Relaxed point defects in AgOK (I4/mmm)

Each is one defect in a periodic cell, named by the atoms that it adds and removes. Nearby atoms may have rearranged, and its site needn't be the most stable one. Unless it was free, the lattice is the bulk crystal's, which may come from another functional.

One Ag vacancy (Ag19K20O20, net moment 1 μB), relaxed in r2SCAN:
59
Lattice="-4.9185 -4.9185 -8.171 0 9.8371 -5.4473 4.9185 4.9185 -19.0656" pbc="T T T"
K 0.002 6.659 -29.952
O -0.174 2.971 -27.235
O -0.002 6.93 -27.238
Ag 1.468 8.362 -27.242
K 0.003 3.137 -24.545
O 2.021 4.918 -24.515
K -0.002 6.665 -24.516
K 3.167 9.842 -24.521
Ag -1.475 1.468 -21.794
Ag 1.454 1.454 -21.8
O -0.002 2.9 -21.798
K -1.761 4.914 -21.783
K 1.747 4.918 -21.8
O -0.001 6.932 -21.787
Ag 1.46 8.374 -21.806
O 2.9 9.837 -21.812
K 0.005 3.167 -19.073
Ag 3.541 3.541 -19.065
O -2.01 4.922 -19.056
O 2.036 4.927 -19.068
Ag 3.489 6.37 -19.066
K 0.004 6.678 -19.063
K 3.076 9.895 -19.064
Ag -1.463 1.46 -16.358
Ag 1.461 1.461 -16.373
O 0 2.9 -16.365
Ag -1.466 -1.466 -16.34
O -2.905 -0.001 -16.34
K -1.786 4.92 -16.309
K 1.741 4.921 -16.334
O -0.006 6.934 -16.34
Ag 1.463 8.371 -16.32
O 2.9 9.835 -16.321
Ag -3.452 -3.452 -13.61
K -3.159 0.004 -13.616
K 0.057 3.076 -13.617
Ag -3.467 3.489 -13.619
Ag 3.466 3.466 -13.62
O -1.947 4.744 -13.617
O 2.011 4.917 -13.619
K -0.08 6.621 -13.616
Ag -1.45 -1.45 -10.922
O -2.903 -0.006 -10.893
Ag -1.466 1.463 -10.873
Ag 1.46 1.46 -10.862
O -0.002 2.9 -10.874
K -1.782 4.922 -10.927
K 1.746 4.916 -10.898
O 0 6.94 -10.896
Ag 1.471 8.374 -10.895
K -3.216 -0.08 -8.169
K -0.005 3.157 -8.165
O -2.019 4.916 -8.18
K -0.001 6.665 -8.182
Ag -1.443 -1.443 -5.422
Ag -1.463 1.471 -5.448
O 0.003 2.908 -5.437
O 0.008 6.955 -5.45
K 0.002 3.133 -2.691
